Relaxed structures from a DFT study of a single Cu adatom on one layer of pseudomorphic Cu on Ru(0001)

They can include metastable forms and reference structures, such as a clean host or a free molecule. Learned potentials proposed many of the starting structures, and made any amorphous part.

A clean slab (Cu16Ru48), relaxed in r2SCAN+rVV10 with the first 32 atoms held:
64
Lattice="10.7864 0 0 5.3932 9.3413 0 0 0 21.9" pbc="T T F"
Ru 0 0 2
Ru 2.697 0 2
Ru 5.393 0 2
Ru 8.09 0 2
Ru 1.348 2.335 2
Ru 4.045 2.335 2
Ru 6.742 2.335 2
Ru 9.438 2.335 2
Ru 2.697 4.671 2
Ru 5.393 4.671 2
Ru 8.09 4.671 2
Ru 10.786 4.671 2
Ru 4.045 7.006 2
Ru 6.742 7.006 2
Ru 9.438 7.006 2
Ru 12.135 7.006 2
Ru 2.697 1.557 4.127
Ru 5.393 1.557 4.127
Ru 8.09 1.557 4.127
Ru 10.786 1.557 4.127
Ru 4.045 3.892 4.127
Ru 6.742 3.892 4.127
Ru 9.438 3.892 4.127
Ru 12.135 3.892 4.127
Ru 5.393 6.228 4.127
Ru 8.09 6.228 4.127
Ru 10.786 6.228 4.127
Ru 13.483 6.228 4.127
Ru 6.742 8.563 4.127
Ru 9.438 8.563 4.127
Ru 12.135 8.563 4.127
Ru 14.831 8.563 4.127
Ru 0 0 6.181
Ru 2.697 0 6.181
Ru 5.393 0 6.181
Ru 8.09 0 6.181
Ru 1.348 2.335 6.181
Ru 4.045 2.335 6.181
Ru 6.742 2.335 6.181
Ru 9.438 2.335 6.181
Ru 2.697 4.671 6.181
Ru 5.393 4.671 6.181
Ru 8.09 4.671 6.181
Ru 10.786 4.671 6.181
Ru 4.045 7.006 6.181
Ru 6.742 7.006 6.181
Ru 9.438 7.006 6.181
Ru 12.135 7.006 6.181
Cu 2.697 1.557 8.276
Cu 5.393 1.557 8.276
Cu 8.09 1.557 8.276
Cu 10.786 1.557 8.276
Cu 4.045 3.892 8.276
Cu 6.742 3.892 8.276
Cu 9.438 3.892 8.276
Cu 12.135 3.892 8.276
Cu 5.393 6.228 8.276
Cu 8.09 6.228 8.276
Cu 10.786 6.228 8.276
Cu 13.483 6.228 8.276
Cu 6.742 8.563 8.276
Cu 9.438 8.563 8.276
Cu 12.135 8.563 8.276
Cu 14.831 8.563 8.276

A clean slab (Cu16Ru48), relaxed in PBEsol with the first 32 atoms held:
64
Lattice="10.7644 0 0 5.3822 9.3222 0 0 0 21.8553" pbc="T T F"
Ru 0 0 1.996
Ru 2.691 0 1.996
Ru 5.382 0 1.996
Ru 8.073 0 1.996
Ru 1.345 2.33 1.996
Ru 4.037 2.33 1.996
Ru 6.728 2.33 1.996
Ru 9.419 2.33 1.996
Ru 2.691 4.661 1.996
Ru 5.382 4.661 1.996
Ru 8.073 4.661 1.996
Ru 10.764 4.661 1.996
Ru 4.037 6.992 1.996
Ru 6.728 6.992 1.996
Ru 9.419 6.992 1.996
Ru 12.11 6.992 1.996
Ru 2.691 1.554 4.118
Ru 5.382 1.554 4.118
Ru 8.073 1.554 4.118
Ru 10.764 1.554 4.118
Ru 4.037 3.884 4.118
Ru 6.728 3.884 4.118
Ru 9.419 3.884 4.118
Ru 12.11 3.884 4.118
Ru 5.382 6.215 4.118
Ru 8.073 6.215 4.118
Ru 10.764 6.215 4.118
Ru 13.456 6.215 4.118
Ru 6.728 8.545 4.118
Ru 9.419 8.545 4.118
Ru 12.11 8.545 4.118
Ru 14.801 8.545 4.118
Ru 0 0 6.17
Ru 2.691 0 6.17
Ru 5.382 0 6.17
Ru 8.073 0 6.17
Ru 1.345 2.33 6.17
Ru 4.037 2.33 6.17
Ru 6.728 2.33 6.17
Ru 9.419 2.33 6.17
Ru 2.691 4.661 6.17
Ru 5.382 4.661 6.17
Ru 8.073 4.661 6.17
Ru 10.764 4.661 6.17
Ru 4.037 6.992 6.17
Ru 6.728 6.992 6.17
Ru 9.419 6.992 6.17
Ru 12.11 6.992 6.17
Cu 2.691 1.554 8.26
Cu 5.382 1.554 8.26
Cu 8.073 1.554 8.26
Cu 10.764 1.554 8.26
Cu 4.037 3.884 8.26
Cu 6.728 3.884 8.26
Cu 9.419 3.884 8.26
Cu 12.11 3.884 8.26
Cu 5.382 6.215 8.26
Cu 8.073 6.215 8.26
Cu 10.764 6.215 8.26
Cu 13.456 6.215 8.26
Cu 6.728 8.545 8.26
Cu 9.419 8.545 8.26
Cu 12.11 8.545 8.26
Cu 14.801 8.545 8.26

A clean slab (Cu16Ru48), relaxed in RPBE with the first 32 atoms held:
64
Lattice="10.9376 0 0 5.4688 9.4723 0 0 0 22.207" pbc="T T F"
Ru 0 0 2.028
Ru 2.734 0 2.028
Ru 5.469 0 2.028
Ru 8.203 0 2.028
Ru 1.367 2.368 2.028
Ru 4.102 2.368 2.028
Ru 6.836 2.368 2.028
Ru 9.57 2.368 2.028
Ru 2.734 4.736 2.028
Ru 5.469 4.736 2.028
Ru 8.203 4.736 2.028
Ru 10.938 4.736 2.028
Ru 4.102 7.104 2.028
Ru 6.836 7.104 2.028
Ru 9.57 7.104 2.028
Ru 12.305 7.104 2.028
Ru 2.734 1.579 4.184
Ru 5.469 1.579 4.184
Ru 8.203 1.579 4.184
Ru 10.938 1.579 4.184
Ru 4.102 3.947 4.184
Ru 6.836 3.947 4.184
Ru 9.57 3.947 4.184
Ru 12.305 3.947 4.184
Ru 5.469 6.315 4.184
Ru 8.203 6.315 4.184
Ru 10.938 6.315 4.184
Ru 13.672 6.315 4.184
Ru 6.836 8.683 4.184
Ru 9.57 8.683 4.184
Ru 12.305 8.683 4.184
Ru 15.039 8.683 4.184
Ru 0 0 6.263
Ru 2.734 0 6.263
Ru 5.469 0 6.263
Ru 8.203 0 6.263
Ru 1.367 2.368 6.263
Ru 4.102 2.368 6.263
Ru 6.836 2.368 6.263
Ru 9.57 2.368 6.263
Ru 2.734 4.736 6.263
Ru 5.469 4.736 6.263
Ru 8.203 4.736 6.263
Ru 10.938 4.736 6.263
Ru 4.102 7.104 6.263
Ru 6.836 7.104 6.263
Ru 9.57 7.104 6.263
Ru 12.305 7.104 6.263
Cu 2.734 1.579 8.422
Cu 5.469 1.579 8.422
Cu 8.203 1.579 8.422
Cu 10.938 1.579 8.422
Cu 4.102 3.947 8.422
Cu 6.836 3.947 8.422
Cu 9.57 3.947 8.422
Cu 12.305 3.947 8.422
Cu 5.469 6.315 8.422
Cu 8.203 6.315 8.422
Cu 10.938 6.315 8.422
Cu 13.672 6.315 8.422
Cu 6.836 8.683 8.422
Cu 9.57 8.683 8.422
Cu 12.305 8.683 8.422
Cu 15.039 8.683 8.422
